Relaxed structures: F-43m BAs(100) on Fm-3m MgO(100)

4 cells of BAs(100) on 5 of MgO(100), with [011] along [01-3]; the film is strained by −2.1% and −2.1% in the plane and +1.2% along its normal. The learned potential PET-MAD placed the film on the substrate, for up to three pairs of terminations. DFT then relaxed up to 6 Å on each side of the interface, with the rest of the substrate held and the rest of the film rigid, and the same atoms of each slab alone.

The interface (40 As, 40 B, 45 Mg and 45 O atoms), relaxed in r2SCAN+rVV10:
170
Lattice="2.9591 5.9181 0 -5.9181 2.9591 0 0 0 57.6" pbc="T T F"
O -1.482 1.479 6.731
Mg -2.962 2.959 6.747
Mg -0.003 2.959 6.747
O -4.441 4.438 6.731
O -1.482 4.438 6.731
O 1.477 4.438 6.731
Mg -2.962 5.918 6.747
Mg -0.003 5.918 6.747
Mg 2.956 5.918 6.747
O -1.482 7.397 6.731
Mg -1.482 1.479 8.836
Mg -4.441 4.439 8.836
Mg -1.482 4.439 8.836
Mg 1.477 4.439 8.836
Mg -1.482 7.397 8.836
O -2.962 2.958 8.854
O -0.003 2.959 8.854
O -2.962 5.918 8.854
O -0.003 5.918 8.854
O 2.956 5.918 8.854
O -1.481 1.479 10.948
Mg -2.961 2.959 10.93
Mg -0.002 2.959 10.93
O -4.44 4.438 10.948
O -1.481 4.438 10.948
O 1.478 4.438 10.948
Mg -2.961 5.918 10.93
Mg -0.002 5.918 10.93
Mg 2.957 5.918 10.93
O -1.481 7.397 10.948
O 0 0 13.03
Mg -1.48 1.48 13.03
O -2.959 2.959 13.03
O 0 2.959 13.03
Mg -4.439 4.439 13.03
Mg -1.48 4.439 13.03
Mg 1.48 4.439 13.03
O -2.959 5.918 13.03
O 0 5.918 13.03
Mg -1.48 7.398 13.03
Mg 0 0 15.123
O -1.48 1.48 15.123
Mg -2.959 2.959 15.123
Mg 0 2.959 15.123
O -4.439 4.439 15.123
O -1.48 4.439 15.123
O 1.48 4.439 15.123
Mg -2.959 5.918 15.123
Mg 0 5.918 15.123
O -1.48 7.398 15.123
O 0 0 17.215
Mg -1.48 1.48 17.215
O -2.959 2.959 17.215
O 0 2.959 17.215
Mg -4.439 4.439 17.215
Mg -1.48 4.439 17.215
Mg 1.48 4.439 17.215
O -2.959 5.918 17.215
O 0 5.918 17.215
Mg -1.48 7.398 17.215
O -1.484 1.48 19.316
Mg -2.964 2.959 19.316
Mg -0.004 2.959 19.316
O -4.443 4.439 19.316
O -1.483 4.44 19.316
O 1.475 4.44 19.316
Mg -2.963 5.92 19.316
Mg -0.004 5.919 19.317
Mg 2.954 5.919 19.317
O -1.484 7.399 19.317
Mg -1.492 1.483 21.421
O -2.968 2.956 21.417
O -0.01 2.959 21.411
Mg -4.447 4.44 21.42
Mg -1.487 4.44 21.418
Mg 1.471 4.443 21.422
O -2.967 5.921 21.409
O -0.004 5.923 21.424
O 2.947 5.923 21.418
Mg -1.486 7.397 21.422
Mg -2.984 2.971 23.524
Mg -0.004 2.964 23.495
O -1.493 4.432 23.508
O 1.477 4.434 23.538
O -4.458 4.451 23.522
Mg -2.972 5.918 23.497
Mg -0.012 5.913 23.545
Mg 2.952 5.92 23.511
O -1.503 7.404 23.532
O -1.484 1.486 23.572
As -0.492 5.757 26.343
As -2.6 3.079 26.368
B -1.371 4.321 27.457
B 0.122 7.295 27.488
B -5.361 3.558 27.962
B -4.629 5.022 27.963
As 0.127 3.541 28.667
As 1.639 6.56 28.675
As -2.787 5.006 28.781
As -1.286 8.017 28.789
B 0.928 5.027 29.856
B -2.078 6.53 29.94
B -0.572 2.081 29.974
B -3.456 3.525 30.038
As -0.56 5.772 31.12
As -3.543 7.262 31.144
As -2.013 2.8 31.214
As -4.989 4.29 31.169
B -1.293 4.29 32.367
B -4.252 5.769 32.367
B 0.186 7.248 32.367
B -2.773 8.728 32.367
As 0.186 3.55 33.577
As -2.773 5.029 33.577
As 1.666 6.509 33.577
As -1.293 7.988 33.577
B -0.553 2.07 34.787
B -3.512 3.55 34.787
B 0.926 5.029 34.787
B -2.033 6.509 34.787
As -2.033 2.81 35.996
As -4.992 4.29 35.996
As -0.553 5.769 35.996
As -3.512 7.248 35.996
B -1.293 4.29 37.206
B -4.252 5.769 37.206
B 0.186 7.248 37.206
B -2.773 8.728 37.206
As 0.186 3.55 38.416
As -2.773 5.029 38.416
As 1.666 6.509 38.416
As -1.293 7.988 38.416
B -0.553 2.07 39.625
B -3.512 3.55 39.625
B 0.926 5.029 39.625
B -2.033 6.509 39.625
As -2.033 2.81 40.835
As -4.992 4.29 40.835
As -0.553 5.769 40.835
As -3.512 7.248 40.835
B -1.293 4.29 42.045
B -4.252 5.769 42.045
B 0.186 7.248 42.045
B -2.773 8.728 42.045
As 0.186 3.55 43.254
As -2.773 5.029 43.254
As 1.666 6.509 43.254
As -1.293 7.988 43.254
B -0.553 2.07 44.464
B -3.512 3.55 44.464
B 0.926 5.029 44.464
B -2.033 6.509 44.464
As -2.036 2.802 45.619
As -0.546 5.783 45.619
As -4.997 4.279 45.722
As -3.503 7.267 45.721
B -1.289 4.292 46.737
B 0.191 7.251 46.804
B -4.25 5.774 46.925
B -2.77 8.73 47.026
As 0.138 3.577 48.058
As -2.72 5.009 48.055
As 1.583 6.554 48.189
As -1.202 7.948 48.185
B -1.146 2.435 49.094
B -2.866 3.298 49.094
B 0.274 5.293 49.087
B -1.433 6.148 49.09
As -1.854 3.181 50.857
As -0.734 5.421 50.86

The strained slab of F-43m BAs(100) alone (40 As and 40 B atoms), relaxed in r2SCAN+rVV10:
80
Lattice="2.9591 5.9181 0 -5.9181 2.9591 0 0 0 38.4" pbc="T T F"
As -2.755 3.161 7.04
As -1.139 6.052 7.122
B -1.413 4.325 8.113
B 0.078 7.307 8.113
B -5.4 3.572 8.614
B -4.671 5.031 8.614
As 0.067 3.56 9.302
As 1.578 6.583 9.302
As -2.845 5.038 9.438
As -1.351 8.025 9.438
B 0.879 5.043 10.494
B -0.628 2.098 10.606
B -2.128 6.547 10.606
B -3.505 3.536 10.686
As -5.046 4.307 11.808
As -0.607 5.786 11.769
As -3.6 7.282 11.793
As -2.06 2.814 11.858
B -1.348 4.307 13.014
B -4.307 5.787 13.014
B 0.132 7.266 13.014
B -2.827 8.746 13.014
As 0.132 3.568 14.224
As -2.827 5.047 14.224
As 1.611 6.527 14.224
As -1.348 8.006 14.224
B -0.608 2.088 15.433
B -3.567 3.567 15.433
B 0.871 5.047 15.433
B -2.088 6.527 15.433
As -2.088 2.828 16.643
As -5.047 4.307 16.643
As -0.608 5.787 16.643
As -3.567 7.266 16.643
B -1.348 4.307 17.852
B -4.307 5.787 17.852
B 0.132 7.266 17.852
B -2.827 8.746 17.852
As 0.132 3.568 19.062
As -2.827 5.047 19.062
As 1.611 6.527 19.062
As -1.348 8.006 19.062
B -0.608 2.088 20.272
B -3.567 3.567 20.272
B 0.871 5.047 20.272
B -2.088 6.527 20.272
As -2.088 2.828 21.481
As -5.047 4.307 21.481
As -0.608 5.787 21.481
As -3.567 7.266 21.481
B -1.348 4.307 22.691
B -4.307 5.787 22.691
B 0.132 7.266 22.691
B -2.827 8.746 22.691
As 0.132 3.568 23.901
As -2.827 5.047 23.901
As 1.611 6.527 23.901
As -1.348 8.006 23.901
B -0.608 2.088 25.11
B -3.567 3.567 25.11
B 0.871 5.047 25.11
B -2.088 6.527 25.11
As -2.091 2.82 26.265
As -0.601 5.8 26.265
As -5.052 4.297 26.369
As -3.558 7.285 26.368
B -1.344 4.309 27.384
B 0.136 7.269 27.45
B -4.305 5.792 27.572
B -2.824 8.748 27.673
As 0.084 3.595 28.705
As -2.774 5.027 28.701
As 1.528 6.572 28.835
As -1.256 7.966 28.832
B -1.201 2.453 29.74
B -2.921 3.316 29.741
B 0.219 5.311 29.734
B -1.487 6.166 29.737
As -1.909 3.199 31.504
As -0.789 5.439 31.506

The interface (40 As, 40 B, 45 Mg and 45 O atoms), relaxed in r2SCAN+rVV10:
170
Lattice="2.9591 5.9181 0 -5.9181 2.9591 0 0 0 56" pbc="T T F"
O -1.482 1.479 6.84
O -4.441 4.438 6.84
O -1.482 4.438 6.84
O 1.477 4.438 6.84
O -1.482 7.397 6.84
Mg -2.962 2.959 6.856
Mg -0.003 2.959 6.856
Mg -2.962 5.918 6.856
Mg -0.003 5.918 6.856
Mg 2.956 5.918 6.856
Mg -1.482 1.479 8.944
Mg -4.441 4.439 8.944
Mg -1.482 4.439 8.944
Mg 1.477 4.439 8.944
Mg -1.482 7.397 8.944
O -2.962 2.958 8.963
O -0.003 2.959 8.963
O -2.962 5.918 8.963
O -0.003 5.918 8.963
O 2.956 5.918 8.963
Mg -2.961 2.959 11.039
Mg -0.002 2.959 11.039
Mg -2.961 5.918 11.039
Mg -0.002 5.918 11.039
Mg 2.957 5.918 11.039
O -1.481 1.479 11.056
O -4.44 4.438 11.056
O -1.481 4.438 11.056
O 1.478 4.438 11.056
O -1.481 7.397 11.056
O 0 0 13.139
Mg -1.48 1.48 13.139
O -2.959 2.959 13.139
O 0 2.959 13.139
Mg -4.439 4.439 13.139
Mg -1.48 4.439 13.139
Mg 1.48 4.439 13.139
O -2.959 5.918 13.139
O 0 5.918 13.139
Mg -1.48 7.398 13.139
Mg 0 0 15.231
O -1.48 1.48 15.231
Mg -2.959 2.959 15.231
Mg 0 2.959 15.231
O -4.439 4.439 15.231
O -1.48 4.439 15.231
O 1.48 4.439 15.231
Mg -2.959 5.918 15.231
Mg 0 5.918 15.231
O -1.48 7.398 15.231
O 0 0 17.323
Mg -1.48 1.48 17.323
O -2.959 2.959 17.323
O 0 2.959 17.323
Mg -4.439 4.439 17.323
Mg -1.48 4.439 17.323
Mg 1.48 4.439 17.323
O -2.959 5.918 17.323
O 0 5.918 17.323
Mg -1.48 7.398 17.323
Mg 0 0.004 19.424
O -1.483 1.483 19.418
Mg -2.961 2.957 19.421
Mg 0.004 2.961 19.421
O -4.438 4.439 19.415
O -1.474 4.435 19.418
O 1.481 4.438 19.424
Mg -2.957 5.915 19.424
Mg 0.001 5.918 19.425
O -1.48 7.399 19.424
O -0.011 0.035 21.516
Mg -1.482 1.484 21.506
O -2.94 2.956 21.533
O -0.016 2.963 21.533
Mg -4.437 4.439 21.508
Mg -1.475 4.435 21.506
Mg 1.514 4.457 21.526
O -2.946 5.884 21.516
O 0.001 5.918 21.534
Mg -1.511 7.38 21.526
O -4.436 4.439 23.541
O 1.511 4.513 23.539
O -1.506 7.325 23.54
Mg -3.132 2.962 23.604
Mg 0.177 2.956 23.603
Mg 0.002 5.918 23.643
O -1.614 1.565 23.795
O -1.341 4.353 23.794
Mg -3.003 5.967 23.799
Mg -2.912 8.829 23.797
B -1.695 2.081 25.259
B -1.256 3.838 25.259
As -0.617 0.747 26.439
As -3.641 2.258 26.373
As 0.694 3.661 26.371
As -2.331 5.173 26.439
B 1.444 5.192 27.549
B -1.432 6.645 27.55
B 0.03 2.231 27.666
B -2.976 3.688 27.666
As 0.006 5.919 28.826
As -2.953 7.398 28.776
As -1.473 2.96 28.862
As -4.433 4.439 28.877
B -2.216 1.476 30.043
B -5.184 2.95 30.035
B -0.731 4.444 30.043
B -3.681 5.929 30.035
As -0.734 0.741 31.248
As -3.693 2.22 31.248
As 0.746 3.7 31.248
As -2.213 5.179 31.248
B 0.006 2.22 32.457
B -2.953 3.7 32.457
B 1.486 5.179 32.457
B -1.473 6.659 32.457
As -1.473 2.96 33.667
As -4.432 4.439 33.667
As 0.006 5.919 33.667
As -2.953 7.398 33.667
B -2.213 1.48 34.877
B -5.172 2.96 34.877
B -0.733 4.439 34.877
B -3.693 5.919 34.877
As -0.734 0.741 36.086
As -3.693 2.22 36.086
As 0.746 3.7 36.086
As -2.213 5.179 36.086
B 0.006 2.22 37.296
B -2.953 3.7 37.296
B 1.486 5.179 37.296
B -1.473 6.659 37.296
As -1.473 2.96 38.505
As -4.432 4.439 38.505
As 0.006 5.919 38.505
As -2.953 7.398 38.505
B -2.213 1.48 39.715
B -5.172 2.96 39.715
B -0.733 4.439 39.715
B -3.693 5.919 39.715
As -0.734 0.741 40.925
As -3.693 2.22 40.925
As 0.746 3.7 40.925
As -2.213 5.179 40.925
B 0.006 2.22 42.134
B -2.953 3.7 42.134
B 1.486 5.179 42.134
B -1.473 6.659 42.134
As -1.473 2.96 43.344
As -4.432 4.439 43.344
As 0.006 5.919 43.344
As -2.953 7.398 43.344
B -2.212 1.48 44.512
B -5.17 2.959 44.531
B -0.732 4.439 44.596
B -3.691 5.918 44.551
As -0.749 0.75 45.705
As -3.674 2.214 45.707
As 0.781 3.685 45.801
As -2.243 5.197 45.803
B 0.086 2.126 46.95
B -3.067 3.704 46.957
B 1.613 5.173 46.953
B -1.543 6.752 46.957
As -1.486 2.919 48.118
As 0.035 5.96 48.116
As -4.579 4.144 48.311
As -2.797 7.701 48.314
B -0.747 4.45 49.016
B -2.269 1.511 49.235

The strained slab of F-43m BAs(100) alone (40 As and 40 B atoms), relaxed in r2SCAN+rVV10:
80
Lattice="2.9591 5.9181 0 -5.9181 2.9591 0 0 0 38.4" pbc="T T F"
B -1.84 2.214 7.436
B -1.09 3.714 7.433
As -0.648 0.733 8.08
As -3.742 2.28 8.079
As 0.81 3.647 8.076
As -2.284 5.195 8.077
B 0.029 2.218 9.345
B -2.96 3.712 9.345
B 1.474 5.191 9.264
B -1.448 6.653 9.264
As 0.014 5.922 10.514
As -2.945 7.402 10.503
As -1.467 2.962 10.575
As -4.426 4.442 10.58
B -2.211 1.475 11.748
B -5.171 2.953 11.745
B -0.723 4.451 11.747
B -3.682 5.932 11.744
As -0.727 0.743 12.959
As -3.686 2.223 12.959
As 0.752 3.702 12.959
As -2.207 5.182 12.959
B 0.012 2.223 14.168
B -2.947 3.702 14.168
B 1.492 5.182 14.168
B -1.467 6.662 14.168
As -1.467 2.963 15.378
As -4.426 4.442 15.378
As 0.012 5.922 15.378
As -2.947 7.401 15.378
B -2.207 1.483 16.587
B -5.166 2.963 16.587
B -0.727 4.442 16.587
B -3.687 5.922 16.587
As -0.727 0.743 17.797
As -3.686 2.223 17.797
As 0.752 3.702 17.797
As -2.207 5.182 17.797
B 0.012 2.223 19.007
B -2.947 3.702 19.007
B 1.492 5.182 19.007
B -1.467 6.662 19.007
As -1.467 2.963 20.216
As -4.426 4.442 20.216
As 0.012 5.922 20.216
As -2.947 7.401 20.216
B -2.207 1.483 21.426
B -5.166 2.963 21.426
B -0.727 4.442 21.426
B -3.687 5.922 21.426
As -0.727 0.743 22.636
As -3.686 2.223 22.636
As 0.752 3.702 22.636
As -2.207 5.182 22.636
B 0.012 2.223 23.845
B -2.947 3.702 23.845
B 1.492 5.182 23.845
B -1.467 6.662 23.845
As -1.467 2.963 25.055
As -4.426 4.442 25.055
As 0.012 5.922 25.055
As -2.947 7.401 25.055
B -2.206 1.483 26.223
B -5.164 2.962 26.242
B -0.726 4.442 26.307
B -3.684 5.921 26.262
As -0.743 0.753 27.416
As -3.668 2.217 27.418
As 0.787 3.688 27.512
As -2.237 5.2 27.514
B 0.092 2.128 28.661
B -3.061 3.707 28.668
B 1.619 5.176 28.663
B -1.537 6.755 28.668
As -1.48 2.922 29.829
As 0.041 5.963 29.827
As -4.572 4.147 30.022
As -2.791 7.704 30.025
B -0.741 4.453 30.727
B -2.263 1.514 30.946
